Relaxed structures from a DFT study of a Mo vacancy near the interface of h-BN on monolayer MoS2

They can include metastable forms and reference structures, such as a clean host or a free molecule. Learned potentials proposed many of the starting structures, and made any amorphous part.

A periodic cell (B126Mo25N126S52, charge -2), relaxed in r2SCAN+rVV10:
329
Lattice="11.4384 0 0 0 19.8119 0 0 0 16.3476" pbc="T T T"
S 9.722 0.594 1.52
S 6.647 1.377 1.524
S 3.582 2.136 1.528
S 0.507 2.838 1.522
S 8.859 3.621 1.526
S 5.814 4.455 1.536
S 2.715 5.152 1.511
S 11.069 5.815 1.536
S 4.91 7.477 1.517
S 10.085 9.137 1.535
S 7.027 9.816 1.534
S 3.967 10.54 1.511
S 0.884 11.343 1.508
S 9.23 12.124 1.522
S 6.165 12.845 1.516
S 3.105 13.59 1.529
S 0.014 14.362 1.524
S 8.364 15.128 1.519
S 5.295 15.873 1.522
S 2.223 16.621 1.523
S 10.584 17.382 1.523
S 7.505 18.151 1.522
S 4.432 18.907 1.524
S 1.36 19.644 1.52
S 8.079 6.756 1.556
S 1.408 8.125 2.059
Mo 7.961 0.103 3.081
Mo 4.889 0.865 3.081
Mo 1.819 1.588 3.081
Mo 10.176 2.349 3.081
Mo 7.099 3.144 3.081
Mo 4.041 3.913 3.081
Mo 0.986 4.592 3.081
Mo 9.38 5.367 3.081
Mo 6.274 6.241 3.081
Mo 3.203 6.874 3.081
Mo 8.419 8.621 3.081
Mo 5.273 9.271 3.081
Mo 2.216 10.149 3.081
Mo 10.57 10.894 3.081
Mo 7.474 11.6 3.081
Mo 4.427 12.319 3.081
Mo 1.336 13.099 3.081
Mo 9.677 13.882 3.081
Mo 6.61 14.613 3.081
Mo 3.543 15.363 3.081
Mo 0.463 16.124 3.081
Mo 8.818 16.889 3.081
Mo 5.747 17.643 3.081
Mo 2.674 18.388 3.081
Mo 11.037 19.146 3.081
S 1.408 8.125 4.104
S 9.722 0.594 4.641
S 6.647 1.377 4.637
S 3.582 2.136 4.634
S 0.507 2.838 4.639
S 8.859 3.621 4.636
S 5.814 4.455 4.626
S 11.069 5.815 4.625
S 8.079 6.755 4.605
S 4.911 7.477 4.645
S 10.085 9.137 4.627
S 7.027 9.816 4.627
S 9.23 12.124 4.64
S 6.165 12.845 4.645
S 3.104 13.59 4.633
S 0.014 14.362 4.637
S 8.364 15.128 4.643
S 5.295 15.873 4.64
S 2.223 16.621 4.639
S 10.584 17.382 4.638
S 7.505 18.151 4.64
S 4.432 18.907 4.638
S 1.36 19.644 4.641
S 2.715 5.152 4.65
S 3.967 10.54 4.651
S 0.884 11.343 4.653
B 0.122 1.29 7.939
N 1.485 1.76 7.947
N 10.471 2.232 7.942
B 1.756 3.177 7.948
B 10.744 3.649 7.948
B 5.842 4.591 7.945
N 4.752 5.535 7.948
B 5.026 6.95 7.949
N 5.569 9.78 7.949
B 5.842 11.195 7.938
N 7.204 11.667 7.942
N 4.752 12.139 7.946
B 5.025 0.345 8.039
N 8.836 0.345 8.004
B 2.574 0.817 7.977
N 6.386 0.817 8.043
N 3.936 1.288 8.007
B 9.109 1.761 7.967
B 6.658 2.232 7.991
B 4.207 2.704 7.972
N 8.02 2.703 7.974
N 5.569 3.175 7.972
N 3.119 3.647 7.96
N 0.668 4.12 7.961
B 8.294 4.12 7.957
N 9.655 4.591 7.972
B 3.39 5.063 7.954
N 7.204 5.063 7.953
B 0.938 5.536 7.98
N 2.301 6.007 7.982
B 9.928 6.007 7.991
B 7.478 6.479 7.96
N 11.29 6.479 8.021
N 8.839 6.95 8.002
B 2.574 7.421 7.973
N 6.388 7.421 7.957
B 0.12 7.892 8.012
N 3.935 7.894 7.971
N 1.484 8.365 7.976
B 9.112 8.364 8.003
B 6.661 8.836 7.954
N 10.473 8.836 8.043
B 4.208 9.309 7.962
N 8.022 9.307 7.982
B 1.756 9.781 7.991
B 10.743 10.249 8.012
N 3.117 10.252 7.985
N 0.666 10.723 8.017
B 8.294 10.722 7.965
N 9.655 11.194 7.995
B 3.39 11.666 7.962
B 0.939 12.137 7.98
N 2.301 12.61 7.969
B 9.927 12.608 7.969
B 7.476 13.082 7.953
N 11.288 13.081 7.972
B 5.025 13.554 7.959
N 8.838 13.554 7.966
B 2.574 14.025 7.959
N 6.387 14.027 7.973
B 0.122 14.496 7.953
N 3.936 14.498 7.977
N 1.485 14.969 7.958
B 9.109 14.969 7.975
B 6.659 15.441 8.011
N 10.471 15.441 7.964
B 4.209 15.912 8.008
N 8.02 15.914 8.017
B 1.757 16.384 7.969
N 5.57 16.385 8.047
N 3.119 16.855 8.01
B 10.743 16.856 7.967
N 0.667 17.327 7.964
B 8.292 17.328 8.027
N 9.653 17.8 7.999
B 3.392 18.27 8.021
B 0.94 18.742 7.963
N 2.302 19.213 7.992
B 9.925 19.215 7.98
B 7.475 19.686 8.039
N 11.288 19.685 7.954
B 5.842 17.799 8.063
N 7.203 18.271 8.069
N 4.753 18.742 8.066
N 5.023 0.346 11.254
B 8.836 0.347 11.254
N 2.572 0.818 11.254
B 6.385 0.818 11.254
N 0.121 1.29 11.254
B 3.934 1.29 11.254
B 1.483 1.762 11.254
N 9.108 1.762 11.254
N 6.657 2.233 11.254
B 10.47 2.234 11.254
N 4.206 2.705 11.254
B 8.019 2.705 11.254
N 1.755 3.176 11.254
B 5.568 3.177 11.254
B 3.117 3.648 11.254
N 10.742 3.648 11.254
B 0.666 4.12 11.254
N 8.291 4.12 11.254
N 5.84 4.592 11.254
B 9.653 4.592 11.254
N 3.389 5.063 11.254
B 7.202 5.064 11.254
N 0.938 5.535 11.254
B 4.751 5.535 11.255
B 2.299 6.006 11.255
N 9.925 6.006 11.254
N 7.474 6.478 11.255
B 11.287 6.478 11.255
N 5.023 6.95 11.255
B 8.836 6.95 11.255
N 2.572 7.422 11.255
B 6.385 7.422 11.255
N 0.121 7.893 11.255
B 3.934 7.893 11.255
B 1.482 8.365 11.255
N 9.108 8.365 11.255
N 6.657 8.837 11.255
B 10.47 8.837 11.255
N 4.206 9.309 11.255
B 8.019 9.308 11.255
N 1.755 9.78 11.255
B 5.568 9.78 11.255
B 3.117 10.252 11.255
N 10.742 10.252 11.255
B 0.665 10.723 11.255
N 8.291 10.724 11.255
N 5.84 11.195 11.255
B 9.653 11.195 11.255
N 3.389 11.667 11.255
B 7.202 11.667 11.255
N 0.938 12.139 11.255
B 4.751 12.138 11.255
B 2.3 12.61 11.255
N 9.925 12.611 11.255
N 7.474 13.082 11.255
B 11.287 13.082 11.255
N 5.023 13.554 11.255
B 8.836 13.553 11.255
N 2.572 14.026 11.255
B 6.385 14.025 11.255
N 0.121 14.497 11.255
B 3.934 14.497 11.255
B 1.483 14.969 11.254
N 9.109 14.969 11.254
N 6.657 15.441 11.254
B 10.47 15.441 11.254
N 4.206 15.912 11.254
B 8.019 15.912 11.254
N 1.755 16.384 11.254
B 5.568 16.384 11.254
B 3.117 16.856 11.254
N 10.742 16.856 11.254
B 0.666 17.328 11.254
N 8.292 17.328 11.254
N 5.84 17.799 11.254
B 9.653 17.799 11.254
N 3.389 18.271 11.254
B 7.202 18.271 11.254
N 0.938 18.743 11.254
B 4.751 18.743 11.254
B 2.3 19.215 11.254
N 9.926 19.215 11.254
N 7.475 19.686 11.254
B 11.287 19.687 11.254
B 5.842 17.799 14.445
N 7.203 18.271 14.44
N 4.752 18.742 14.443
B 5.024 0.345 14.47
N 8.836 0.345 14.505
B 2.574 0.817 14.531
N 6.385 0.817 14.465
N 3.935 1.288 14.502
B 9.109 1.761 14.541
B 6.658 2.232 14.518
B 4.207 2.704 14.536
N 8.019 2.703 14.534
N 5.569 3.175 14.537
N 3.118 3.647 14.549
N 0.668 4.12 14.547
N 9.655 4.591 14.537
B 0.938 5.535 14.528
N 2.301 6.007 14.528
B 9.928 6.007 14.518
B 7.478 6.479 14.549
N 11.289 6.479 14.488
N 8.839 6.95 14.508
B 2.574 7.421 14.536
B 0.12 7.892 14.498
N 3.935 7.894 14.539
N 1.484 8.365 14.534
B 9.111 8.364 14.506
N 10.472 8.836 14.467
B 4.207 9.309 14.547
N 8.021 9.307 14.528
B 1.755 9.781 14.518
B 10.743 10.249 14.497
N 3.117 10.252 14.524
N 0.666 10.723 14.492
B 8.294 10.722 14.545
N 9.655 11.194 14.515
B 3.39 11.666 14.548
B 0.938 12.137 14.529
N 2.3 12.61 14.54
B 9.926 12.608 14.54
N 11.288 13.081 14.537
N 8.837 13.554 14.544
N 6.387 14.027 14.537
N 3.936 14.498 14.532
B 9.109 14.969 14.534
B 6.659 15.441 14.498
N 10.471 15.441 14.545
B 4.208 15.912 14.5
N 8.02 15.914 14.492
B 1.757 16.384 14.54
N 5.57 16.385 14.462
N 3.119 16.855 14.499
B 10.743 16.856 14.542
N 0.667 17.327 14.545
B 8.292 17.328 14.481
N 9.653 17.8 14.509
B 3.391 18.27 14.487
B 0.94 18.742 14.546
N 2.302 19.213 14.517
B 9.925 19.215 14.528
B 7.475 19.686 14.469
B 0.122 1.29 14.569
N 1.485 1.76 14.561
N 10.471 2.232 14.567
B 1.756 3.177 14.56
B 10.744 3.649 14.56
B 8.293 4.12 14.552
B 5.842 4.591 14.564
B 3.39 5.063 14.555
N 7.204 5.063 14.556
N 4.752 5.535 14.561
B 5.026 6.95 14.561
N 6.387 7.421 14.552
B 6.66 8.836 14.555
N 5.569 9.78 14.561
B 5.842 11.195 14.572
N 7.204 11.667 14.567
N 4.752 12.139 14.563
B 7.476 13.082 14.557
B 5.025 13.554 14.551
B 2.574 14.025 14.55
B 0.122 14.496 14.556
N 1.484 14.969 14.551
N 11.288 19.685 14.555

A periodic cell (B126Mo25N126S52, charge -2), relaxed in r2SCAN+rVV10:
329
Lattice="11.4384 0 0 0 19.8119 0 0 0 16.3476" pbc="T T T"
S 1.898 0.176 1.522
S 10.245 0.926 1.518
S 7.168 1.717 1.522
S 4.095 2.511 1.527
S 1.01 3.174 1.52
S 9.368 3.975 1.534
S 6.295 4.793 1.528
S 0.157 6.171 1.517
S 8.58 7.067 1.53
S 5.517 7.85 1.522
S 2.486 8.605 1.518
S 10.741 9.365 1.549
S 7.666 10.137 1.524
S 4.588 10.89 1.534
S 1.486 11.607 1.528
S 9.837 12.417 1.525
S 6.761 13.17 1.52
S 3.666 13.911 1.525
S 0.588 14.672 1.523
S 8.942 15.446 1.521
S 5.86 16.203 1.524
S 2.781 16.954 1.522
S 11.136 17.711 1.522
S 8.052 18.48 1.522
S 4.975 19.254 1.524
S 3.173 5.604 1.563
Mo 8.487 0.438 3.078
Mo 5.41 1.221 3.078
Mo 2.344 1.944 3.078
Mo 10.689 2.685 3.078
Mo 7.602 3.488 3.079
Mo 4.527 4.296 3.079
Mo 1.374 4.96 3.079
Mo 9.842 5.759 3.079
Mo 6.804 6.567 3.079
Mo 3.74 7.431 3.08
Mo 9.016 8.88 3.079
Mo 5.923 9.625 3.081
Mo 2.825 10.379 3.081
Mo 11.143 11.113 3.079
Mo 8.083 11.914 3.08
Mo 5.013 12.668 3.081
Mo 1.906 13.401 3.08
Mo 10.267 14.191 3.08
Mo 7.188 14.942 3.08
Mo 4.102 15.691 3.08
Mo 1.023 16.448 3.079
Mo 9.375 17.217 3.079
Mo 6.295 17.98 3.079
Mo 3.219 18.728 3.079
Mo 0.133 19.482 3.078
S 1.898 0.176 4.634
S 10.245 0.926 4.639
S 7.168 1.717 4.634
S 4.095 2.511 4.629
S 1.01 3.172 4.637
S 9.368 3.974 4.623
S 6.295 4.792 4.63
S 3.173 5.602 4.596
S 0.156 6.167 4.645
S 8.58 7.067 4.628
S 5.518 7.849 4.638
S 2.487 8.604 4.644
S 10.746 9.359 4.604
S 7.668 10.136 4.636
S 4.588 10.89 4.628
S 1.486 11.607 4.633
S 9.838 12.417 4.635
S 6.762 13.17 4.641
S 3.666 13.912 4.636
S 0.588 14.673 4.638
S 8.942 15.447 4.638
S 5.86 16.204 4.635
S 2.781 16.956 4.636
S 11.136 17.712 4.636
S 8.052 18.481 4.636
S 4.975 19.255 4.633
N 8.668 0.244 7.934
B 11.391 1.188 7.948
B 4.038 2.603 7.943
N 2.949 3.546 7.945
B 3.22 4.963 7.948
B 4.038 9.206 7.934
B 1.587 9.677 7.949
N 5.401 9.678 7.946
N 2.949 10.151 7.943
B 9.758 12.506 7.946
N 9.485 17.696 7.945
B 9.757 19.112 7.934
N 11.12 19.583 7.946
B 4.854 0.243 7.977
B 2.404 0.715 7.967
N 6.216 0.715 7.96
N 3.765 1.186 7.962
N 1.315 1.659 7.956
B 8.941 1.661 7.952
B 6.49 2.132 7.957
N 10.302 2.132 7.963
N 7.852 2.603 7.976
B 1.586 3.076 7.956
N 5.401 3.074 7.956
B 10.575 3.549 7.995
N 0.497 4.019 7.993
B 8.125 4.019 8.01
B 5.674 4.491 7.971
N 9.486 4.49 8.04
N 7.035 4.961 8.02
B 0.769 5.436 7.997
N 4.584 5.432 7.961
N 2.131 5.905 7.974
B 7.308 6.377 8.028
B 4.856 6.848 7.963
B 2.403 7.321 7.958
N 6.218 7.319 8
N 3.767 7.791 7.951
B 11.391 7.792 8.013
N 1.314 8.263 7.98
B 8.942 8.262 8.027
B 6.49 8.734 7.977
N 10.302 8.734 8.023
N 7.851 9.205 8
B 10.574 10.147 7.965
N 0.498 10.621 7.958
B 8.124 10.62 7.963
B 5.673 11.093 7.952
N 9.485 11.093 7.96
B 3.221 11.564 7.961
N 7.034 11.565 7.959
B 0.771 12.035 7.959
N 4.583 12.038 7.975
N 2.133 12.509 7.985
B 7.306 12.98 7.966
N 11.12 12.98 7.961
B 4.855 13.452 8.01
N 8.668 13.452 7.956
B 2.405 13.922 8.021
N 6.216 13.925 8.008
B 11.393 14.394 7.979
N 1.316 14.866 8.027
B 8.94 14.866 7.96
B 6.488 15.338 8.013
N 10.303 15.338 7.968
N 7.85 15.81 7.983
B 1.588 16.28 8.032
B 10.575 16.752 7.965
N 0.498 17.224 7.999
B 8.122 17.225 7.964
B 5.671 17.696 8.02
B 3.22 18.167 8.033
N 7.032 18.168 7.981
B 0.77 18.639 7.979
N 4.582 18.64 8.026
N 2.132 19.111 8.003
B 7.305 19.584 7.953
B 9.759 5.906 8.052
N 11.119 6.377 8.052
N 8.668 6.848 8.065
N 3.766 14.396 8.054
B 4.038 15.809 8.062
N 5.399 16.282 8.054
N 2.949 16.753 8.069
N 4.855 0.243 11.251
B 8.667 0.244 11.251
N 2.404 0.715 11.251
B 6.216 0.716 11.251
B 3.765 1.187 11.251
N 11.391 1.187 11.251
B 1.314 1.659 11.251
N 8.94 1.658 11.251
N 6.489 2.13 11.251
B 10.302 2.131 11.251
N 4.037 2.602 11.251
B 7.85 2.603 11.251
N 1.587 3.073 11.252
B 5.399 3.074 11.251
B 2.948 3.546 11.252
N 10.574 3.545 11.252
B 0.497 4.018 11.252
N 8.122 4.017 11.252
N 5.671 4.488 11.252
B 9.484 4.489 11.252
N 3.22 4.96 11.253
B 7.033 4.961 11.253
N 0.769 5.432 11.253
B 4.582 5.432 11.253
B 2.131 5.904 11.253
N 9.757 5.904 11.253
N 7.305 6.375 11.254
B 11.118 6.376 11.254
N 4.854 6.847 11.254
B 8.667 6.847 11.254
N 2.403 7.319 11.255
B 6.216 7.319 11.254
B 3.765 7.79 11.255
N 11.391 7.791 11.255
B 1.314 8.262 11.255
N 8.939 8.262 11.255
N 6.488 8.734 11.255
B 10.301 8.734 11.255
N 4.037 9.206 11.256
B 7.85 9.205 11.255
N 1.586 9.678 11.256
B 5.399 9.677 11.256
B 2.948 10.149 11.256
N 10.574 10.149 11.255
B 0.497 10.62 11.256
N 8.123 10.621 11.256
N 5.671 11.092 11.256
B 9.484 11.092 11.256
N 3.22 11.564 11.256
B 7.033 11.563 11.256
N 0.769 12.036 11.256
B 4.582 12.035 11.256
B 2.131 12.507 11.255
N 9.757 12.508 11.255
N 7.306 12.979 11.255
B 11.118 12.979 11.255
N 4.855 13.451 11.255
B 8.667 13.45 11.255
N 2.403 13.923 11.255
B 6.216 13.922 11.255
B 3.765 14.394 11.255
N 11.39 14.395 11.255
B 1.314 14.866 11.254
N 8.94 14.866 11.254
N 6.489 15.338 11.254
B 10.301 15.337 11.254
N 4.038 15.81 11.254
B 7.85 15.809 11.254
N 1.586 16.282 11.253
B 5.399 16.281 11.253
B 2.948 16.753 11.253
N 10.574 16.753 11.253
B 0.497 17.225 11.252
N 8.123 17.225 11.252
N 5.672 17.697 11.252
B 9.484 17.697 11.252
N 3.221 18.169 11.252
B 7.033 18.168 11.252
N 0.769 18.64 11.252
B 4.582 18.64 11.252
B 2.131 19.112 11.252
N 9.757 19.112 11.251
N 7.306 19.584 11.251
B 11.119 19.584 11.251
N 8.668 6.847 14.443
B 4.037 15.809 14.445
N 2.948 16.753 14.437
B 4.854 0.243 14.525
B 2.403 0.715 14.535
N 6.215 0.715 14.542
N 3.765 1.186 14.54
N 1.314 1.658 14.547
B 6.489 2.131 14.546
N 10.302 2.132 14.539
N 7.851 2.603 14.526
B 1.585 3.076 14.548
N 5.4 3.074 14.547
B 10.574 3.549 14.508
N 0.497 4.018 14.511
B 8.124 4.019 14.494
B 5.673 4.49 14.533
N 9.485 4.49 14.464
N 7.035 4.961 14.485
B 0.768 5.435 14.509
N 4.583 5.432 14.546
N 2.13 5.905 14.533
B 9.758 5.906 14.454
B 7.308 6.377 14.48
N 11.118 6.377 14.455
B 4.855 6.848 14.545
N 6.218 7.318 14.509
B 11.391 7.791 14.496
N 1.313 8.263 14.531
B 8.941 8.262 14.482
B 6.49 8.734 14.534
N 10.301 8.734 14.486
N 7.851 9.205 14.511
B 10.574 10.147 14.546
B 8.123 10.62 14.548
N 4.583 12.038 14.536
N 2.132 12.509 14.526
B 7.305 12.98 14.544
N 11.119 12.98 14.549
B 4.854 13.452 14.5
B 2.404 13.922 14.489
N 6.216 13.924 14.502
N 3.766 14.395 14.456
B 11.392 14.394 14.53
N 1.315 14.866 14.482
B 8.939 14.866 14.548
B 6.487 15.338 14.495
N 10.302 15.338 14.54
N 7.849 15.81 14.524
B 1.587 16.28 14.474
N 5.398 16.282 14.453
B 10.574 16.752 14.541
N 0.498 17.224 14.506
B 8.121 17.225 14.541
B 5.67 17.696 14.485
B 3.22 18.167 14.471
N 7.032 18.168 14.524
B 0.77 18.639 14.524
N 4.581 18.64 14.477
N 2.131 19.11 14.5
N 8.667 0.244 14.568
B 11.391 1.188 14.554
B 8.94 1.66 14.55
B 4.037 2.603 14.56
N 2.948 3.546 14.558
B 3.22 4.963 14.557
B 2.403 7.32 14.552
N 3.766 7.79 14.559
B 4.037 9.205 14.577
B 1.586 9.677 14.562
N 5.4 9.677 14.566
N 2.949 10.15 14.569
N 0.497 10.621 14.553
B 5.672 11.092 14.559
N 9.484 11.092 14.551
B 3.221 11.564 14.55
N 7.033 11.565 14.552
B 0.77 12.035 14.552
B 9.757 12.506 14.564
N 8.667 13.452 14.554
N 9.484 17.696 14.56
B 9.757 19.112 14.569
B 7.305 19.584 14.55
N 11.119 19.583 14.557

A periodic cell (B126Mo25N126S52, charge -1, net moment 1 μB), relaxed in r2SCAN+rVV10:
329
Lattice="11.4384 0 0 0 19.8119 0 0 0 16.3476" pbc="T T T"
S 9.864 0.63 1.519
S 6.774 1.4 1.521
S 3.699 2.199 1.527
S 0.617 2.9 1.529
S 8.95 3.641 1.523
S 5.886 4.468 1.525
S 2.785 5.285 1.547
S 11.135 5.867 1.526
S 8.13 6.727 1.518
S 5.088 7.544 1.535
S 2.091 8.362 1.531
S 7.292 9.822 1.497
S 4.245 10.618 1.517
S 1.145 11.352 1.515
S 9.482 12.103 1.501
S 6.422 12.864 1.528
S 3.321 13.63 1.522
S 0.224 14.384 1.528
S 8.585 15.147 1.518
S 5.5 15.902 1.523
S 2.41 16.66 1.523
S 10.766 17.417 1.522
S 7.68 18.178 1.522
S 4.592 18.947 1.523
S 1.513 19.696 1.522
S 10.647 8.761 2.055
Mo 8.106 0.136 3.08
Mo 5.018 0.911 3.08
Mo 1.949 1.653 3.08
Mo 10.289 2.391 3.08
Mo 7.194 3.166 3.08
Mo 4.123 3.983 3.08
Mo 1.005 4.689 3.08
Mo 9.409 5.403 3.08
Mo 6.375 6.236 3.08
Mo 3.313 7.094 3.08
Mo 8.481 8.51 3.079
Mo 5.542 9.339 3.08
Mo 2.5 10.114 3.08
Mo 10.827 10.94 3.079
Mo 7.748 11.579 3.08
Mo 4.664 12.378 3.08
Mo 1.565 13.125 3.08
Mo 9.897 13.88 3.08
Mo 6.837 14.645 3.08
Mo 3.743 15.401 3.08
Mo 0.653 16.158 3.08
Mo 9.009 16.916 3.08
Mo 5.922 17.678 3.08
Mo 2.838 18.434 3.08
Mo 11.193 19.188 3.08
S 10.647 8.761 4.104
S 9.864 0.63 4.641
S 6.774 1.4 4.638
S 3.699 2.198 4.633
S 0.617 2.9 4.631
S 8.95 3.641 4.637
S 5.886 4.468 4.634
S 2.785 5.285 4.612
S 11.135 5.867 4.634
S 8.13 6.727 4.641
S 5.088 7.544 4.625
S 2.091 8.362 4.629
S 4.245 10.618 4.642
S 1.145 11.352 4.644
S 6.422 12.864 4.631
S 3.321 13.63 4.637
S 0.224 14.384 4.632
S 8.585 15.147 4.641
S 5.5 15.902 4.637
S 2.41 16.66 4.637
S 10.766 17.417 4.638
S 7.68 18.178 4.637
S 4.592 18.947 4.636
S 1.513 19.696 4.638
S 7.292 9.822 4.662
S 9.482 12.103 4.658
B 0.068 1.279 7.935
N 1.431 1.75 7.947
N 10.417 2.223 7.932
N 5.515 9.77 7.945
B 5.787 11.184 7.94
B 3.336 11.656 7.948
N 4.698 12.129 7.939
N 11.234 19.675 7.944
B 4.97 0.335 8.034
N 8.782 0.335 7.974
B 2.52 0.807 7.982
N 6.331 0.807 8.024
N 3.881 1.278 8.003
B 9.055 1.751 7.952
B 6.604 2.222 7.981
B 4.153 2.694 7.969
N 7.965 2.694 7.963
B 1.702 3.167 7.95
N 5.515 3.165 7.966
N 3.064 3.638 7.955
B 10.69 3.639 7.952
N 0.613 4.11 7.965
B 8.239 4.11 7.962
B 5.787 4.581 7.952
N 9.601 4.582 7.977
B 3.335 5.054 7.958
N 7.15 5.053 7.964
B 0.885 5.526 7.991
N 4.698 5.525 7.951
N 2.247 5.998 7.99
B 9.875 5.996 8.001
B 7.423 6.468 7.976
N 11.235 6.469 8.027
B 4.97 6.94 7.956
N 8.785 6.939 8.008
B 2.519 7.412 7.99
N 6.333 7.411 7.966
B 0.07 7.881 8.009
N 3.881 7.883 7.972
N 1.429 8.355 8.021
B 9.055 8.353 7.992
B 6.605 8.826 7.965
N 10.418 8.826 7.976
B 4.152 9.297 7.954
N 7.967 9.297 7.989
B 1.702 9.768 7.989
N 3.063 10.242 7.963
B 10.69 10.242 7.986
N 0.612 10.713 7.993
B 8.239 10.712 7.973
N 9.6 11.184 7.985
N 7.15 11.656 7.952
B 0.885 12.128 7.966
N 2.247 12.601 7.957
B 9.872 12.6 7.965
B 7.421 13.072 7.959
N 11.234 13.071 7.958
B 4.971 13.544 7.966
N 8.783 13.544 7.962
B 2.52 14.015 7.967
N 6.332 14.017 7.978
B 0.069 14.487 7.952
N 3.882 14.488 7.99
N 1.431 14.959 7.967
B 9.055 14.96 7.968
B 6.604 15.432 8.011
N 10.417 15.431 7.955
B 4.154 15.903 8.027
N 7.966 15.904 8.003
B 1.704 16.374 7.987
N 3.065 16.846 8.033
B 10.69 16.846 7.961
N 0.614 17.317 7.971
B 8.237 17.319 8.008
N 9.599 17.789 7.976
B 3.337 18.261 8.037
N 7.148 18.261 8.047
B 0.886 18.732 7.969
N 2.248 19.203 8.003
B 9.872 19.204 7.96
B 7.42 19.676 8.016
N 5.515 16.375 8.053
B 5.787 17.79 8.061
N 4.698 18.732 8.069
N 4.971 0.337 11.254
B 8.783 0.337 11.254
N 2.519 0.808 11.254
B 6.332 0.808 11.254
N 0.068 1.28 11.254
B 3.881 1.28 11.254
B 1.43 1.752 11.254
N 9.056 1.752 11.254
N 6.605 2.223 11.254
B 10.417 2.223 11.254
N 4.154 2.695 11.254
B 7.966 2.695 11.254
N 1.703 3.166 11.254
B 5.515 3.167 11.254
B 3.064 3.638 11.254
N 10.69 3.638 11.254
B 0.613 4.11 11.254
N 8.239 4.11 11.254
N 5.787 4.582 11.254
B 9.6 4.582 11.254
N 3.337 5.053 11.254
B 7.149 5.053 11.254
N 0.885 5.525 11.254
B 4.698 5.525 11.254
B 2.247 5.997 11.254
N 9.873 5.997 11.254
N 7.421 6.468 11.254
B 11.234 6.468 11.254
N 4.971 6.94 11.254
B 8.783 6.94 11.254
N 2.519 7.412 11.254
B 6.332 7.412 11.254
N 0.068 7.884 11.254
B 3.881 7.883 11.254
B 1.43 8.355 11.254
N 9.056 8.355 11.254
N 6.604 8.827 11.253
B 10.418 8.827 11.254
N 4.154 9.299 11.253
B 7.966 9.298 11.253
N 1.703 9.771 11.253
B 5.515 9.77 11.253
B 3.064 10.242 11.253
N 10.69 10.242 11.253
B 0.613 10.714 11.253
N 8.239 10.714 11.253
N 5.788 11.186 11.253
B 9.601 11.185 11.253
N 3.337 11.657 11.253
B 7.149 11.657 11.253
N 0.886 12.129 11.253
B 4.698 12.129 11.253
B 2.247 12.601 11.253
N 9.873 12.601 11.253
N 7.422 13.072 11.253
B 11.235 13.072 11.253
N 4.971 13.544 11.253
B 8.784 13.544 11.253
N 2.519 14.016 11.253
B 6.332 14.016 11.253
N 0.068 14.488 11.254
B 3.881 14.488 11.253
B 1.43 14.959 11.254
N 9.056 14.959 11.254
N 6.605 15.431 11.253
B 10.418 15.431 11.254
N 4.154 15.903 11.253
B 7.966 15.903 11.254
N 1.702 16.374 11.254
B 5.515 16.375 11.253
B 3.064 16.846 11.254
N 10.69 16.846 11.254
B 0.613 17.318 11.254
N 8.239 17.318 11.254
N 5.788 17.79 11.254
B 9.6 17.79 11.254
N 3.336 18.261 11.254
B 7.149 18.262 11.254
N 0.885 18.733 11.254
B 4.698 18.733 11.254
B 2.247 19.205 11.254
N 9.873 19.205 11.254
N 7.422 19.677 11.254
B 11.234 19.677 11.254
B 5.787 17.79 14.446
N 4.698 18.732 14.439
B 4.97 0.335 14.473
N 8.781 0.336 14.533
B 2.52 0.807 14.525
N 6.331 0.807 14.483
N 3.881 1.278 14.504
B 6.604 2.222 14.526
B 4.153 2.694 14.538
N 7.965 2.694 14.545
N 5.514 3.165 14.541
N 0.613 4.11 14.542
B 8.239 4.11 14.545
N 9.601 4.582 14.53
B 3.335 5.054 14.55
N 7.15 5.053 14.543
B 0.885 5.526 14.516
N 2.246 5.998 14.517
B 9.874 5.997 14.506
B 7.423 6.468 14.53
N 11.235 6.469 14.48
N 8.784 6.94 14.499
B 2.519 7.412 14.517
N 6.333 7.411 14.54
B 0.07 7.882 14.498
N 3.881 7.883 14.535
N 1.429 8.355 14.486
B 9.055 8.353 14.514
B 6.604 8.826 14.542
N 10.417 8.826 14.531
N 7.967 9.298 14.518
B 1.702 9.769 14.518
N 3.063 10.242 14.543
B 10.69 10.242 14.521
N 0.612 10.713 14.514
B 8.238 10.713 14.534
N 9.6 11.184 14.522
B 0.885 12.128 14.541
N 2.247 12.601 14.549
B 9.872 12.6 14.542
B 7.421 13.072 14.548
N 11.234 13.072 14.548
B 4.97 13.545 14.541
N 8.783 13.544 14.544
B 2.52 14.016 14.54
N 6.332 14.017 14.529
N 3.882 14.489 14.517
N 1.43 14.959 14.539
B 9.055 14.96 14.539
B 6.604 15.432 14.496
B 4.154 15.903 14.48
N 7.965 15.904 14.504
B 1.703 16.374 14.52
N 5.515 16.375 14.454
N 3.065 16.846 14.475
B 10.689 16.846 14.546
N 0.613 17.317 14.537
B 8.237 17.319 14.499
N 9.599 17.79 14.532
B 3.337 18.261 14.47
N 7.148 18.262 14.461
B 0.886 18.733 14.538
N 2.248 19.203 14.504
B 9.871 19.205 14.547
B 7.42 19.676 14.491
B 0.068 1.28 14.572
N 1.43 1.75 14.561
B 9.055 1.751 14.556
N 10.417 2.223 14.576
B 1.702 3.167 14.557
N 3.064 3.638 14.553
B 10.69 3.64 14.556
B 5.787 4.581 14.556
N 4.698 5.525 14.556
B 4.97 6.94 14.551
B 4.152 9.298 14.553
N 5.515 9.77 14.561
B 5.787 11.185 14.567
B 3.336 11.656 14.558
N 7.149 11.657 14.555
N 4.698 12.13 14.567
B 0.068 14.487 14.555
N 10.417 15.431 14.552
N 11.234 19.675 14.564
